Relaxed surfaces of CaGa2O4 (P21/c)

Miller indices refer to the conventional cell with roughly a = 8.0 Å, b = 8.8 Å, c = 10.6 Å, beta = 94.7°. A slab's termination, or an adsorbate's site, needn't be the most stable one. Unless it was free, the lattice is the bulk crystal's, which may come from another functional.

A (100) slab (16 Ca, 32 Ga and 64 O atoms), relaxed in r2SCAN with the first 52 atoms held:
112
Lattice="8.8084 0 0 0 10.5878 0 0 0 30.8797" pbc="T T F"
Ca 6.483 2.703 11.777
Ca 6.73 7.997 11.777
O 3.846 1.211 12.486
O 0.558 6.505 12.486
Ga 7.97 0.013 13.051
Ga 3.439 2.894 13.14
Ga 5.242 5.306 13.051
Ga 0.965 8.188 13.14
O 0.766 0.924 13.256
O 8.061 3.696 13.254
O 3.639 6.217 13.256
O 5.151 8.99 13.254
Ga 4.924 0.189 13.569
O 6.566 1.078 13.601
Ga 8.289 5.483 13.569
O 6.647 6.372 13.601
O 5.024 3.62 13.785
O 8.189 8.914 13.785
Ga 0.476 2.59 14.051
Ga 3.928 7.884 14.051
O 2.137 3.294 14.358
O 2.267 8.588 14.358
O 4.153 0.523 15.21
O 0.251 5.817 15.21
Ca 1.874 0.027 15.432
Ca 6.278 2.571 15.448
Ca 2.531 5.321 15.432
Ca 6.935 7.865 15.448
O 8.558 2.075 15.67
O 4.655 7.369 15.67
O 6.672 4.598 16.521
O 6.541 9.892 16.521
Ga 4.88 0.008 16.828
Ga 8.333 5.302 16.828
O 3.784 4.272 17.095
O 0.62 9.566 17.095
O 2.162 1.521 17.279
Ga 0.52 2.409 17.31
O 2.243 6.814 17.279
Ga 3.884 7.703 17.31
O 5.17 1.675 17.624
O 0.747 4.196 17.625
O 8.043 6.968 17.624
O 3.657 9.49 17.625
Ga 5.369 4.998 17.74
Ga 7.843 10.291 17.74
Ga 3.566 2.586 17.829
Ga 0.838 7.879 17.829
O 8.25 1.387 18.394
O 4.962 6.681 18.394
Ca 2.325 5.189 19.103
Ca 2.079 10.482 19.103
O 8.736 4.044 7.845
O 4.476 9.338 7.845
Ca 6.72 3.055 8.06
Ca 6.493 8.349 8.06
O 6.694 0.049 8.439
O 6.518 5.343 8.439
Ga 4.903 0.292 8.924
Ga 8.31 5.586 8.924
O 4.971 2.144 9.246
O 3.7 4.905 9.226
O 8.242 7.438 9.246
O 0.704 10.199 9.226
Ga 0.616 3.214 9.372
Ga 3.788 8.508 9.372
O 2.07 2.174 9.455
O 2.335 7.467 9.455
Ga 7.95 0.361 9.736
Ga 5.263 5.655 9.736
Ga 3.537 3.189 9.827
Ga 0.867 8.483 9.827
O 7.913 2.216 9.933
O 5.3 7.51 9.933
O 0.447 4.806 10.291
O 3.957 10.1 10.291
Ca 2.131 0.485 11.132
Ca 2.273 5.779 11.132
O 5.869 4.931 11.33
O 7.343 10.224 11.33
O 3.123 3.711 11.562
O 1.282 9.005 11.562
O 5.686 4.181 19.318
O 7.527 9.474 19.318
O 2.939 2.962 19.549
O 1.465 8.255 19.549
Ca 6.535 2.113 19.748
Ca 6.677 7.407 19.748
O 8.361 3.086 20.588
O 4.851 8.38 20.588
O 3.509 0.382 20.946
O 0.895 5.676 20.946
Ga 3.546 2.237 21.143
Ga 5.271 4.703 21.053
Ga 0.858 7.531 21.143
Ga 7.941 9.997 21.053
O 6.474 0.425 21.425
O 6.739 5.719 21.425
Ga 8.192 4.678 21.508
Ga 5.021 9.972 21.508
O 0.567 0.454 21.633
O 3.838 5.748 21.633
O 5.109 2.987 21.654
O 8.104 8.281 21.654
Ga 0.499 2.306 21.955
Ga 3.905 7.6 21.955
O 2.29 2.549 22.441
O 2.114 7.843 22.441
Ca 2.089 4.837 22.82
Ca 2.315 10.131 22.82
O 0.072 3.848 23.035
O 4.332 9.142 23.035
